Relaxed surfaces of La15Ge9O (P63mc)

Miller indices refer to the conventional cell with roughly a = 15.6 Å, c = 6.9 Å. A slab's termination, or an adsorbate's site, needn't be the most stable one. Unless it was free, the lattice is the bulk crystal's, which may come from another functional.

A (20-21) slab (54 Ge, 90 La and 6 O atoms, net moment 15 μB), relaxed in r2SCAN with the first 62 atoms held:
150
Lattice="15.4533 0 0 7.7266 19.4428 0 0 0 29.8963" pbc="T T F"
Ge 3.098 5.081 12.237
Ge 12.355 5.081 12.237
La 5.367 2.768 12.303
La 10.087 2.768 12.303
O 15.453 2.62 12.368
Ge 3.091 0.35 12.674
Ge 12.362 0.35 12.674
La 7.727 19.422 12.776
La 13.558 14.638 12.981
La 17.349 14.638 12.981
La 10.281 16.66 13.031
La 20.626 16.66 13.031
Ge 7.727 4.749 13.16
Ge 15.453 9.151 13.644
La 7.727 13.633 13.755
La 13.558 18.702 13.82
La 17.349 18.702 13.82
La 12.641 10.929 13.948
La 18.266 10.929 13.948
Ge 4.629 8.247 14.023
Ge 10.825 8.247 14.023
Ge 10.818 13.55 14.13
Ge 20.089 13.55 14.13
La 1.833 3.004 14.191
La 13.62 3.004 14.191
La 7.727 7.903 14.15
Ge 15.453 12.636 14.468
La 4.914 5.146 14.92
La 10.539 5.146 14.92
Ge 7.727 17.056 14.985
La 13.623 7.277 15.33
La 17.284 7.277 15.33
Ge 4.651 1.975 15.458
Ge 10.802 1.975 15.458
La 7.727 2.57 15.454
Ge 12.378 16.416 15.607
Ge 18.529 16.416 15.607
La 10.281 18.858 15.837
La 20.626 18.858 15.837
Ge 15.453 1.387 16.13
La 5.896 11.451 16.055
La 9.557 11.451 16.055
La 15.453 16.443 16.202
O 7.727 13.364 16.413
Ge 7.727 5.755 16.597
La 13.093 13.307 16.564
La 17.813 13.307 16.564
La 15.453 10.305 16.742
La 9.56 15.205 16.701
La 21.347 15.205 16.701
Ge 12.355 10.196 17.091
Ge 18.551 10.196 17.091
O 15.453 7.736 17.222
La 5.367 7.884 17.157
La 10.087 7.884 17.157
Ge 3.091 5.465 17.528
Ge 12.362 5.465 17.528
La 15.453 5.095 17.63
La 5.831 0.311 17.835
La 9.622 0.311 17.835
La 2.554 2.333 17.885
La 12.899 2.333 17.885
La 7.727 14.093 7.849
Ge 10.651 14.293 7.983
Ge 20.255 14.293 7.983
La 4.951 11.207 8.185
La 10.503 11.207 8.185
La 13.582 9.546 8.498
La 17.325 9.546 8.498
La 13.359 13.87 8.94
La 17.547 13.87 8.94
La 2.892 5.569 9.022
La 12.561 5.569 9.022
La 7.727 8.461 9.037
Ge 15.453 19.372 9.014
Ge 15.453 4.486 9.082
La 9.825 16.974 9.124
La 21.082 16.974 9.124
La 7.727 2.936 9.156
Ge 4.57 8.305 9.255
Ge 10.884 8.305 9.255
Ge 4.662 3.126 9.427
Ge 10.791 3.126 9.427
Ge 15.453 7.161 9.501
Ge 7.727 11.579 9.667
La 12.591 19.408 10.024
La 18.315 19.408 10.024
La 1.827 2.311 10.456
La 13.627 2.311 10.456
La 15.453 16.871 10.623
Ge 12.336 16.275 10.71
Ge 18.57 16.275 10.71
Ge 12.411 11.438 10.753
Ge 18.496 11.438 10.753
La 10.098 13.612 10.976
La 20.808 13.612 10.976
Ge 7.727 15.75 11.075
La 5.846 6.29 11.245
La 9.607 6.29 11.245
La 15.453 11.466 11.392
Ge 7.727 0.583 11.531
O 7.727 8.26 11.456
La 13.126 8.224 11.651
La 17.78 8.224 11.651
La 5.842 10.084 11.806
La 9.612 10.084 11.806
La 15.453 5.258 12.03
Ge 7.727 9.934 18.271
La 7.727 18.678 18.426
Ge 15.453 14.216 18.507
La 5.809 4.407 18.716
La 9.644 4.407 18.716
La 12.857 16.129 18.799
La 18.049 16.129 18.799
Ge 10.856 13.485 18.896
Ge 20.051 13.485 18.896
Ge 10.834 18.619 18.924
Ge 20.072 18.619 18.924
La 7.727 13.135 18.956
La 13.574 8.042 19.096
La 17.332 8.042 19.096
La 4.889 10.349 19.743
La 10.564 10.349 19.743
Ge 15.453 18.091 19.744
Ge 15.453 2.728 19.89
Ge 4.703 7.123 20.117
Ge 10.751 7.123 20.117
Ge 4.583 2.043 20.461
Ge 10.87 2.043 20.461
La 7.727 7.714 20.533
La 13.584 12.616 20.483
La 17.322 12.616 20.483
Ge 15.453 6.148 20.551
La 2.636 4.73 20.747
La 12.817 4.73 20.747
La 9.545 16.561 20.726
La 21.361 16.561 20.726
La 7.727 1.86 20.908
Ge 7.727 10.903 21.001
O 7.727 18.409 20.989
La 1.804 0.704 21.316
La 13.649 0.704 21.316
La 12.86 18.557 21.538
La 18.046 18.557 21.538
O 15.453 13.163 21.658
La 5.387 13.308 21.836
La 10.066 13.308 21.836
Ge 12.314 15.411 21.758
La 15.453 15.442 21.809
Ge 18.593 15.411 21.758

A (10-11) slab (36 Ge, 60 La and 4 O atoms, net moment 12.9 μB), relaxed in r2SCAN with the first 36 atoms held:
100
Lattice="15.4533 0 0 7.7266 15.1272 0 0 0 28.0576" pbc="T T F"
O 7.727 0.04 11.872
La 10.087 15.065 11.996
La 20.82 15.065 11.996
Ge 3.076 3.189 12.087
Ge 12.378 3.189 12.087
Ge 15.453 11.34 12.265
La 5.893 1.691 12.734
La 9.56 1.691 12.734
La 15.453 3.024 12.659
La 5.893 9.355 12.681
La 9.56 9.355 12.681
La 5.172 5.428 13.089
La 10.281 5.428 13.089
Ge 12.378 7.975 13.551
Ge 18.529 7.975 13.551
La 15.453 8.54 13.738
Ge 7.727 7.202 13.999
Ge 15.453 0.225 14.136
La 12.641 11.151 14.059
La 18.266 11.151 14.059
La 15.453 14.009 14.215
Ge 12.355 14.375 14.205
Ge 18.551 14.375 14.205
La 2.812 1.812 14.994
La 12.641 1.812 14.994
La 9.557 13.037 15.132
La 21.35 13.037 15.132
La 13.558 5.636 15.268
La 17.349 5.636 15.268
La 7.727 4.435 15.679
Ge 15.453 11.189 15.843
Ge 15.453 3.262 16.034
Ge 4.635 4.237 16.007
Ge 10.818 4.237 16.007
La 5.172 7.534 15.964
La 10.281 7.534 15.964
La 12.815 7.806 7.929
La 18.091 7.806 7.929
Ge 12.417 10.795 8.111
Ge 18.49 10.795 8.111
La 15.453 11.045 8.251
Ge 7.727 12.406 8.351
La 10.653 13.401 8.65
La 20.253 13.401 8.65
La 5.902 9.924 9.02
La 9.551 9.924 9.02
La 1.834 2.276 9.295
La 13.62 2.276 9.295
Ge 15.453 8.051 9.458
La 7.727 1.091 9.599
Ge 7.727 14.798 9.554
Ge 4.575 0.899 9.723
Ge 10.879 0.899 9.723
La 5.011 4.057 9.678
La 10.443 4.057 9.678
Ge 4.609 7.267 10.257
Ge 10.845 7.267 10.257
La 7.727 6.973 10.513
O 7.727 9.623 10.939
La 13.117 9.65 10.906
La 17.789 9.65 10.906
La 13.563 13.447 11.017
La 17.344 13.447 11.017
La 13.608 5.926 11.084
La 17.298 5.926 11.084
Ge 7.727 3.898 11.258
La 7.727 12.229 11.414
Ge 10.811 11.929 11.476
Ge 20.095 11.929 11.476
La 7.727 10.237 16.737
Ge 10.88 10.665 16.89
Ge 20.026 10.665 16.89
O 7.727 12.913 17.022
La 12.914 13.235 17.079
La 17.992 13.235 17.079
La 5.919 1.595 17.2
La 9.534 1.595 17.2
La 13.538 9.057 17.159
La 17.369 9.057 17.159
La 15.453 0.311 17.274
Ge 3.032 0.3 17.704
Ge 12.422 0.3 17.704
O 7.727 3.358 17.91
Ge 7.727 7.153 17.967
Ge 15.453 14.428 18.184
La 2.393 3.29 18.303
La 13.061 3.29 18.303
Ge 12.303 6.378 18.29
Ge 18.604 6.378 18.29
La 15.453 6.255 18.733
La 5.853 4.867 18.786
La 9.6 4.867 18.786
La 9.623 12.72 18.985
La 21.284 12.72 18.985
Ge 12.26 11.034 19.141
Ge 18.646 11.034 19.141
La 15.453 11.596 19.249
La 5.298 8.775 19.461
La 10.155 8.775 19.461
Ge 7.727 10.557 19.831

A (10-11) slab (54 Ge, 90 La and 6 O atoms, net moment 17.9 μB), relaxed in r2SCAN with the first 38 atoms held:
150
Lattice="15.4533 0 0 7.7266 15.1272 0 0 0 34.2964" pbc="T T F"
La 2.812 1.812 14.994
La 12.641 1.812 14.994
La 9.557 13.037 15.132
La 21.35 13.037 15.132
La 13.558 5.636 15.268
La 17.349 5.636 15.268
La 7.727 4.435 15.679
Ge 15.453 11.189 15.843
Ge 15.453 3.262 16.034
Ge 4.635 4.237 16.007
Ge 10.818 4.237 16.007
La 5.172 7.534 15.964
La 10.281 7.534 15.964
La 7.727 10.233 16.61
Ge 10.818 10.616 16.632
Ge 20.089 10.616 16.632
O 7.727 12.864 17.071
La 13.093 13.026 17.056
La 17.813 13.026 17.056
La 5.896 1.631 17.157
La 9.557 1.631 17.157
La 15.453 0.325 17.44
La 13.558 9.215 17.368
La 17.349 9.215 17.368
Ge 3.098 0.11 17.736
Ge 12.355 0.11 17.736
Ge 7.727 7.282 17.942
O 7.727 3.328 18.11
La 2.36 3.225 18.235
La 13.093 3.225 18.235
Ge 12.378 6.476 18.326
Ge 18.529 6.476 18.326
Ge 15.453 14.627 18.503
La 15.453 6.311 18.898
La 9.56 12.643 18.92
La 21.347 12.643 18.92
La 5.893 4.979 18.973
La 9.56 4.979 18.973
La 12.816 7.838 7.948
La 18.09 7.838 7.948
Ge 12.418 10.814 8.153
Ge 18.488 10.814 8.153
La 15.453 11.078 8.285
Ge 7.727 12.417 8.388
La 10.649 13.406 8.669
La 20.257 13.406 8.669
La 5.901 9.949 9.078
La 9.552 9.949 9.078
La 1.82 2.304 9.305
La 13.634 2.304 9.305
Ge 15.453 8.092 9.467
La 7.727 1.107 9.571
Ge 7.727 14.808 9.555
Ge 4.564 0.917 9.687
Ge 10.89 0.917 9.687
La 4.96 4.066 9.65
La 10.493 4.066 9.65
Ge 4.606 7.291 10.28
Ge 10.848 7.291 10.28
La 7.727 7.003 10.494
La 13.123 9.665 10.949
La 17.784 9.665 10.949
O 7.727 9.628 10.999
La 13.558 13.478 11.043
La 17.348 13.478 11.043
Ge 7.727 3.917 11.143
La 13.624 5.976 11.1
La 17.283 5.976 11.1
Ge 10.802 11.954 11.528
Ge 20.105 11.954 11.528
La 7.727 12.234 11.472
O 7.727 0.13 11.77
La 2.341 0.023 11.943
La 13.112 0.023 11.943
Ge 3.045 3.257 12.102
Ge 12.409 3.257 12.102
Ge 15.453 11.371 12.308
La 5.859 1.77 12.703
La 9.595 1.77 12.703
La 15.453 3.094 12.769
La 5.881 9.347 12.767
La 9.573 9.347 12.767
La 5.184 5.419 13.009
La 10.269 5.419 13.009
Ge 12.372 7.966 13.617
Ge 18.534 7.966 13.617
La 15.453 8.544 13.812
Ge 7.727 7.143 13.941
Ge 15.453 0.206 14.109
La 12.649 11.158 14.101
La 18.257 11.158 14.101
La 15.453 14.07 14.246
Ge 12.371 14.419 14.166
Ge 18.535 14.419 14.166
La 5.115 8.749 19.285
La 10.338 8.749 19.285
Ge 12.364 11.328 19.873
Ge 18.543 11.328 19.873
La 15.453 11.85 19.962
Ge 7.727 10.468 20.147
La 12.62 14.483 20.334
La 18.286 14.483 20.334
Ge 4.612 2.578 20.45
Ge 10.841 2.578 20.45
Ge 15.453 3.462 20.366
La 7.727 2.132 20.54
La 2.73 5.146 21.219
La 12.723 5.146 21.219
La 1.864 1.202 21.461
La 13.589 1.202 21.461
La 13.514 8.893 21.498
La 17.392 8.893 21.498
La 7.727 7.68 21.684
Ge 4.651 7.483 22.169
Ge 10.802 7.483 22.169
La 10.185 10.87 22.208
La 20.722 10.87 22.208
Ge 15.453 14.45 22.209
Ge 15.453 6.761 22.739
La 7.727 13.592 23.083
Ge 10.891 13.955 23.206
Ge 20.016 13.955 23.206
O 15.453 1.073 23.317
La 5.938 4.851 23.339
La 9.515 4.851 23.339
La 5.218 1.378 23.375
La 10.236 1.378 23.375
La 13.53 12.319 23.448
La 17.377 12.319 23.448
La 15.453 3.641 23.563
Ge 3.03 3.553 23.895
Ge 12.424 3.553 23.895
O 7.727 6.621 23.997
Ge 7.727 10.482 24.216
Ge 7.727 2.596 24.491
Ge 12.254 9.646 24.511
Ge 18.653 9.646 24.511
La 12.911 6.551 24.612
La 17.995 6.551 24.612
La 5.913 8.127 24.92
La 9.54 8.127 24.92
La 15.453 9.375 24.881
La 1.899 0.905 25.287
La 13.554 0.905 25.287
Ge 12.27 14.316 25.442
Ge 18.637 14.316 25.442
La 15.453 14.873 25.571
La 10.161 12.052 25.737
La 20.745 12.052 25.737
Ge 7.727 13.838 26.132

A (21-31) slab (54 Ge, 90 La and 6 O atoms, net moment 24.9 μB), relaxed in r2SCAN with the first 52 atoms held:
150
Lattice="16.9863 0 0 -1.174 20.8889 0 0 0 27.6622" pbc="T T F"
La 1.899 17.635 11.596
La 4.417 6.03 11.948
La 13.94 14.735 11.93
La 5.723 2.312 12
La 12.829 5.791 11.956
Ge 12.928 20.592 11.959
Ge 1.441 6.975 12.199
La 5.821 17.112 12.341
Ge 8.809 18.251 12.325
La 15.555 18.802 12.569
Ge 4.435 20.026 12.637
La 7.605 8.59 12.659
La 0.335 9.962 12.719
Ge 14.211 9.054 12.773
La 11.216 0.367 12.94
La 9.069 12.455 13.034
La 2.723 0.222 13.115
Ge 10.099 6.704 13.146
La 11.99 17.759 13.221
La 1.429 3.816 13.255
Ge 15.675 12.65 13.471
Ge 8.465 1.678 13.607
Ge 3.128 15.551 13.557
La 7.599 4.798 13.734
La 4.157 9.798 13.668
O 0.913 18.684 13.847
La 14.494 3.176 13.903
La 5.62 13.663 14.042
Ge 11.428 14.678 14.002
La 15.812 6.743 14.125
La 12.674 11.59 14.078
Ge -0.028 1.112 14.285
Ge 4.418 4.004 14.379
La 1.798 12.76 14.373
O 13.507 5.579 14.532
La 0.234 16.188 14.517
Ge 9.965 9.94 14.674
La 6.873 19.552 14.717
Ge 5.703 7.32 14.8
La 8.809 16.223 14.753
La 11.164 4.343 14.877
La 12.476 7.912 15.1
La 3.217 18.492 15.065
La 2.482 6.591 15.23
Ge 14.49 17.522 15.202
La 13.042 20.534 15.196
Ge 10.094 19.259 15.512
Ge 1.665 9.659 15.612
Ge 5.832 16.639 15.638
La 6.001 1.672 15.706
La 14.137 14.388 15.732
La 7.345 10.956 16.059
La 2.234 17.825 7.795
La 1.629 1.166 7.987
La 10.026 1.274 8.131
La 14.077 5.059 8.338
La 11.286 10.171 8.302
La 2.652 12.272 8.313
Ge 9.785 15.627 8.255
Ge 15.906 2.352 8.39
Ge 5.644 13.067 8.397
La 12.545 14.479 8.604
La 6.766 15.886 8.575
La 5.286 3.851 8.692
Ge 1.533 15.177 8.757
O 8.692 20.115 8.891
Ge 11.398 4.038 9.04
La 6.296 7.965 9.012
La 8.727 12.736 9.02
La 13.987 19.934 9.101
Ge 7.219 1.726 9.237
La 15.867 16.519 9.344
La 0.966 4.711 9.442
Ge 12.784 7.891 9.367
La 10.293 18.56 9.409
Ge 0.263 10.549 9.552
Ge 4.563 17.82 9.601
Ge 0.159 19.492 9.741
La 3.367 20.788 9.669
La 9.839 6.646 9.752
Ge 8.685 9.646 9.82
O 14.835 13.896 9.945
La 2.623 8.737 9.998
La 14.323 11.417 10.237
La 13.38 2.164 10.299
La 15.757 7.848 10.256
Ge 13.003 17.149 10.261
Ge 2.932 2.614 10.54
Ge 7.041 5.5 10.609
La 6.965 20.056 10.556
La 5.8 11.242 10.704
La 3.873 14.599 10.663
Ge 11.475 12.537 10.829
La 0.17 13.471 10.854
La 9.297 3.297 11.108
La -0.038 1.361 11.159
La 9.886 15.475 11.249
Ge 15.568 4.567 11.371
Ge 7.04 14.273 11.362
Ge 2.848 11.707 11.525
La 11.236 9.445 11.755
La 15.743 10.625 15.875
La 8.654 7.24 16.013
La -0.152 19.696 16.035
Ge 0.044 4.712 16.116
La 10.13 1.267 16.378
Ge 4.251 11.872 16.378
Ge 13.09 2.418 16.745
La 2.663 2.921 16.664
Ge 8.541 4.092 16.907
Ge 0.068 13.735 16.971
La 14.189 5.417 17.092
Ge 13.026 11.292 17.112
La 10.915 13.592 17.122
La 3.112 14.912 17.052
La 16.178 1.816 17.239
La 12.116 17.471 17.287
La 5.553 4.938 17.4
La 4.432 8.665 17.458
Ge 5.991 20.405 17.55
O 5.07 2.512 17.711
La 0.353 7.836 17.775
Ge 11.411 6.944 17.896
La 10.34 9.925 17.941
La 7.236 15.005 17.93
Ge 1.771 18.113 17.905
Ge 14.368 19.532 18.038
La 15.935 16.523 18.097
La 1.503 11.361 18.176
Ge 2.815 6.032 18.254
La 8.552 19.009 18.315
La 4.199 0.243 18.374
Ge 7.316 8.818 18.405
O 16.276 10.168 18.351
Ge 8.529 12.373 18.42
La 4.852 17.671 18.517
Ge 13.313 15.003 18.569
La 14.169 9.011 18.725
La 11.162 3.868 18.9
La 14.933 12.621 19.036
La 13.124 0.331 19.099
La 7.53 2.133 19.146
Ge 14.154 3.197 19.117
Ge 1.57 1.499 19.159
La 5.641 11.828 19.232
La 0.451 4.377 19.277
La 8.727 6.396 19.333
Ge 10.186 0.907 19.414
Ge 4.793 14.681 19.467
La -0.326 19.712 19.838

A (11-21) slab (36 Ge, 60 La and 4 O atoms, net moment 18 μB), relaxed in r2SCAN with the first 44 atoms held:
100
Lattice="16.9863 0 0 -4.1017 16.4836 0 0 0 27.1195" pbc="T T F"
La 11.42 3.929 11.394
Ge 14.036 1.992 11.486
Ge 7.001 7.522 11.513
La 4.537 9.616 11.658
Ge 0.142 13.221 11.805
La -2.352 15.169 11.803
La -2.358 11.228 11.898
Ge 1.311 4.561 12.017
La 4.26 5.874 12.029
Ge 4.254 15.59 12.029
La 11.466 -0.001 12.204
Ge 11.447 10.299 12.325
La 8.084 4.818 12.63
La 5.855 13.015 12.762
La 1.207 10.503 12.892
O 3.55 11.786 12.866
La 13.03 7.71 13.029
La 3.214 2.335 13.13
La 11.186 16.087 13.081
Ge 9.819 2.414 13.602
La -0.034 7.018 13.62
Ge 12.732 13.405 13.56
La 9.511 12.592 13.794
La 6.818 1.237 13.925
Ge 2.954 8.125 13.888
La 2.519 13.904 13.998
Ge 7.072 10.483 14.117
Ge 0.008 15.974 14.091
La 9.7 8.597 14.263
La -0.235 3.253 14.408
Ge 14.259 5.203 14.409
La 12.929 2.296 14.503
Ge 5.573 4.247 14.622
La 6.135 7.425 14.634
Ge -1.421 9.765 14.633
La -1.306 12.999 14.808
Ge 8.694 15.468 14.929
La 4.187 10.881 15.234
La 12.68 10.697 15.366
La 11.365 5.58 15.496
O 12.044 8.164 15.47
La 5.799 16.379 15.633
La 1.489 0.129 15.685
La 2.953 5.555 15.734
La 10.149 4.172 8.112
La 8.372 12.413 8.105
La 13.963 3.344 8.435
La 6.488 8.773 8.621
Ge 9.899 9.961 8.724
Ge -0.095 4.362 8.867
Ge 11.291 1.51 9.122
Ge 4.184 6.811 9.139
La 3.007 3.754 9.244
La 9.637 16.1 9.24
La 6.77 5.084 9.268
Ge 12.468 5.871 9.304
La 5.92 14.89 9.36
La 12.804 8.93 9.468
Ge 5.786 11.698 9.637
La 1.083 7.033 9.843
Ge 2.79 0.994 10.284
O 9.153 4.482 10.273
La 9.8 7.188 10.301
La 11.403 12.669 10.344
La 8.467 1.879 10.445
La -0.032 1.873 10.501
La 2.925 12.669 10.551
La 1.206 16.132 10.902
Ge 8.581 13.802 10.979
Ge -1.478 8.345 11.093
Ge 5.667 2.97 11.201
La 15.007 5.171 11.255
La 8.316 10.462 11.281
La 8.304 3.625 16.127
Ge 15.395 1.034 16.164
Ge 1.576 12.213 16.288
Ge -0.05 5.898 16.534
La 11.532 14.174 16.511
La 14.418 7.637 16.574
La 1.211 9.06 16.565
Ge 9.933 11.27 16.665
Ge 7.068 0.165 16.773
Ge 8.639 6.811 16.794
La 7.515 13.357 16.777
Ge 4.288 8.255 16.97
La 4.921 2.356 17.137
La 7.302 9.68 17.128
Ge -2.568 14.147 17.244
La 0.418 14.938 17.2
Ge 11.156 2.516 17.306
La 14.553 4.001 17.442
La 4.015 13.863 17.707
O 6.015 15.003 17.693
La 13.037 0.223 17.781
La 11.048 8.545 17.772
La 5.953 5.976 18.191
Ge 12.587 6.092 18.414
La 8.947 0.953 18.962
Ge 7.245 3.371 18.993
La 10.02 4.793 19.054

A (10-10) slab (18 Ge, 30 La and 2 O atoms, net moment 10 μB), relaxed in r2SCAN:
50
Lattice="7.0519 0 0 0 15.4533 0 0 0 28.5004" pbc="T T F"
La 4.875 4.843 8.042
La 4.875 10.61 8.042
La 0.404 2.218 8.616
La 0.404 13.236 8.616
Ge 3.991 7.727 8.678
Ge 3.181 2.933 9.48
Ge 3.181 12.521 9.48
La 3.756 0 9.688
La 6.756 7.727 9.908
Ge 6.883 4.65 10.304
Ge 6.883 10.804 10.304
Ge 6.83 0 10.742
La 2.828 5.809 10.823
La 2.828 9.644 10.823
La 5.099 2.707 11.978
O 1.444 7.727 11.988
La 5.099 12.747 11.978
La 1.517 2.346 12.17
La 1.517 13.107 12.17
Ge 3.529 0 12.884
La 6.848 5.879 13.116
La 6.848 9.574 13.116
Ge 3.192 4.667 13.726
Ge 3.192 10.786 13.726
La 2.974 7.727 14.029
La 6.5 0 14.471
Ge 6.718 3.059 14.775
Ge 6.718 12.394 14.775
La 3.322 1.847 15.385
La 3.322 13.606 15.385
Ge 0.003 7.727 15.616
La 5.043 5.38 16.33
La 5.043 10.073 16.33
O 4.97 0 16.512
La 1.573 5.02 16.523
La 1.573 10.433 16.523
La 6.354 1.917 17.678
La 6.354 13.536 17.678
Ge 3.304 7.727 17.759
Ge 3.357 3.077 18.197
Ge 3.357 12.376 18.197
La 3.23 0 18.593
La 0.23 7.727 18.813
Ge 6.707 4.794 19.021
Ge 6.707 10.659 19.021
Ge 0.465 0 19.822
La 3.93 5.509 19.884
La 3.93 9.944 19.884
La 1.349 2.883 20.458
La 1.349 12.57 20.458

A (21-31) slab (54 Ge, 90 La and 6 O atoms, net moment 24.1 μB), relaxed in r2SCAN with the first 54 atoms held:
150
Lattice="16.9863 0 0 -1.174 20.8889 0 0 0 28.0907" pbc="T T F"
Ge 11.622 20.696 11.93
Ge -0.023 6.787 11.956
La 15.958 12.709 12.024
La 8.282 4.536 12.05
La 9.901 0.865 12.385
La 1.489 1.104 12.377
La 11.012 9.809 12.359
Ge 10 15.666 12.387
La 1.622 18.275 12.428
Ge 15.5 2.049 12.628
La 2.893 12.186 12.77
Ge 5.882 13.325 12.753
La 12.627 13.876 12.998
La 4.678 3.664 13.088
La 14.393 5.036 13.148
Ge 1.507 15.1 13.066
Ge 11.283 4.128 13.201
La 7.114 16.33 13.369
La 6.141 7.529 13.463
La 15.608 16.185 13.543
Ge 7.171 1.778 13.575
La 9.063 12.833 13.65
La 14.314 19.779 13.684
Ge 12.747 7.724 13.899
Ge 0.201 10.625 13.986
Ge 4.363 17.641 14.035
La 1.229 4.872 14.096
La 3.497 20.761 14.163
O 14.971 13.758 14.275
La 10.392 19.139 14.332
Ge 8.501 9.752 14.431
La 9.746 6.664 14.506
La 2.693 8.737 14.471
La 12.884 1.817 14.553
Ge 12.856 17.075 14.714
La 15.857 7.834 14.802
Ge 0.316 19.967 14.807
La 14.292 11.262 14.945
O 10.58 0.653 14.96
Ge 7.037 5.014 15.102
La 3.945 14.626 15.146
Ge 2.775 2.394 15.228
La 5.881 11.297 15.182
La 7.062 20.306 15.306
La 9.548 2.986 15.529
La 0.289 13.566 15.494
Ge 11.562 12.596 15.63
La 10.115 15.608 15.624
La 16.54 1.665 15.659
Ge 7.167 14.333 15.94
Ge 15.723 4.733 16.04
Ge 2.905 11.713 16.067
La 1.899 17.635 16.134
La 11.21 9.462 16.16
Ge 9.066 16.418 8.202
La 13.075 8.204 8.261
La 16.069 12.89 8.281
La 14.322 17.146 8.479
La 6.217 17.446 8.616
La 8.468 5.313 8.748
Ge 6.897 10.82 8.697
Ge 11.276 17.741 8.703
La -0.046 7.312 8.811
La 9.585 9.589 8.917
Ge 15.438 10.01 8.937
La 4.007 11.452 9.028
La 10.214 20.723 8.976
Ge 2.947 8.538 9.145
La 1.081 19.798 9.077
La 5.946 7.905 9.349
La 3.284 2.936 9.457
La 11.178 14.73 9.477
Ge 3.06 17.686 9.579
Ge 7.356 20.196 9.657
Ge 9.862 2.933 9.843
Ge 14.272 5.855 9.839
La 12.897 11.547 9.811
La 15.321 0.141 10.023
Ge 1.489 12.874 10.032
La 0.52 15.825 10.046
La 7.606 14.133 10.064
Ge 5.695 4.754 10.195
La 6.852 1.747 10.267
O 12.14 8.952 10.251
Ge 14.289 14.701 10.335
La 16.638 3.899 10.431
La 12.823 2.958 10.587
Ge 9.944 12.144 10.738
O 6.463 16.702 10.847
La 8.952 17.926 10.827
Ge 4.096 0.48 11.045
La 11.408 6.437 10.956
La 0.892 9.836 11.015
Ge 15.789 18.555 10.971
La 2.927 6.314 11.147
Ge 8.579 7.663 11.232
La 4.185 15.385 11.168
La 5.148 19.093 11.414
Ge 4.027 9.339 11.53
La 12.642 17.626 11.534
La 14.451 8.675 11.565
La 6.977 10.615 11.644
La 4.362 6.147 16.191
La 12.801 5.695 16.297
La 13.92 14.756 16.485
Ge 12.948 20.663 16.546
La 5.701 2.342 16.777
Ge 1.318 7.118 16.821
La 6.012 17.215 16.798
La 15.53 18.822 17.053
Ge 8.942 18.419 17.183
Ge 4.373 19.969 17.272
Ge 14.114 8.835 17.401
La 0.077 10.123 17.403
La 11.279 0.485 17.525
Ge 10.077 6.397 17.536
La 7.831 8.565 17.504
La 9.151 12.522 17.714
La 12.026 17.786 17.691
La 1.391 20.86 17.73
La 1.508 3.867 17.871
Ge 3.037 15.45 17.958
La 4.165 9.759 18.142
Ge 8.592 2.014 18.213
La 14.432 2.941 18.223
O 0.982 18.485 18.156
La 7.513 4.912 18.342
Ge 15.829 13.111 18.357
La 12.94 11.592 18.518
Ge 11.413 14.607 18.462
La 15.578 6.452 18.566
Ge 16.917 1.171 18.699
Ge 4.398 4.658 18.776
O 13.296 5.251 18.77
La 2.005 12.767 18.784
La 5.612 14.069 18.754
La 0.084 16.148 18.801
Ge 5.372 7.098 18.934
Ge 10.284 10.012 18.957
La 11.233 4.058 19.123
La 6.922 19.947 19.259
La 12.015 7.692 19.445
La 8.966 16.288 19.521
La 3.344 18.03 19.488
Ge 9.948 19.163 19.547
La 2.475 6.978 19.609
Ge 14.437 17.454 19.567
La 13.402 20.372 19.668
Ge 6.039 16.933 19.834
La 13.703 14.787 20.263

A (0001) slab (36 Ge, 60 La and 4 O atoms, net moment 17.5 μB), relaxed in r2SCAN with the first 32 atoms held:
100
Lattice="15.4533 0 0 -7.7266 13.3829 0 0 0 29.78" pbc="T T F"
O 7.727 4.461 13.213
La -2.36 4.61 13.276
La 2.36 4.61 13.276
La -4.914 9.034 13.276
La 4.914 9.034 13.276
La -2.554 13.122 13.276
La 2.554 13.122 13.276
La 5.893 3.403 14.746
La 9.56 3.403 14.746
La 7.727 6.578 14.746
Ge 7.727 0.884 14.908
Ge 3.076 1.776 14.872
Ge 12.378 1.776 14.872
Ge 4.629 6.25 14.908
Ge 10.825 6.25 14.908
Ge 7.727 9.832 14.872
La -1.83 7.865 15.105
La 1.83 7.865 15.105
La 0 11.035 15.105
La 0 2.189 15.301
Ge 0 5.352 15.303
Ge -3.091 10.707 15.303
Ge 3.091 10.707 15.303
La -5.831 12.289 15.301
La 5.831 12.289 15.301
O 0 8.922 16.739
La 5.172 0.261 16.802
La 10.281 0.261 16.802
La 2.812 4.349 16.802
La 12.641 4.349 16.802
La 5.367 8.773 16.802
La 10.087 8.773 16.802
La 0 2.595 7.918
La -5.479 12.085 7.918
La 5.479 12.085 7.918
La -1.838 7.861 8.347
La 1.838 7.861 8.347
La 0 11.044 8.347
Ge 2.609 1.506 8.515
Ge 12.844 1.506 8.515
Ge 0 5.498 8.52
Ge 7.727 10.37 8.515
Ge -2.965 10.634 8.52
Ge 2.965 10.634 8.52
La 5.173 0.327 9.617
La 10.28 0.327 9.617
La 2.869 4.317 9.617
La 12.584 4.317 9.617
La 5.423 8.739 9.617
La 10.031 8.739 9.617
O 0 8.922 9.84
Ge 0 3.602 11.293
Ge -3.137 7.111 11.261
Ge 3.137 7.111 11.261
Ge -4.607 11.582 11.293
Ge 4.607 11.582 11.293
Ge 0 12.544 11.261
La 0 6.77 11.384
La -1.864 9.998 11.384
La 1.864 9.998 11.384
La 1.958 1.13 11.531
La 13.496 1.13 11.531
La 7.727 11.122 11.531
La 7.727 2.312 11.736
La 5.865 5.536 11.736
La 9.588 5.536 11.736
Ge 4.642 2.68 11.778
Ge 10.812 2.68 11.778
Ge 7.727 8.023 11.778
La 0 6.74 18.134
La -1.89 10.013 18.134
La 1.89 10.013 18.134
Ge -3.086 7.14 18.342
Ge 3.086 7.14 18.342
Ge 0 12.486 18.342
Ge 0 3.585 18.484
Ge -4.622 11.591 18.484
Ge 4.622 11.591 18.484
La 1.894 1.093 18.703
La 13.559 1.093 18.703
La 7.727 2.324 18.724
La 5.876 5.529 18.724
La 9.577 5.529 18.724
La 7.727 11.196 18.703
Ge 4.521 2.61 19.146
Ge 10.932 2.61 19.146
Ge 7.727 8.163 19.146
O 7.727 4.461 20.327
La -2.416 4.893 20.401
La 2.416 4.893 20.401
La -4.697 8.844 20.401
La 4.697 8.844 20.401
La -2.281 13.028 20.401
La 2.281 13.028 20.401
Ge 7.727 1.034 21.679
Ge 4.759 6.174 21.679
Ge 10.694 6.174 21.679
La 5.877 3.393 21.818
La 9.577 3.393 21.818
La 7.727 6.597 21.818
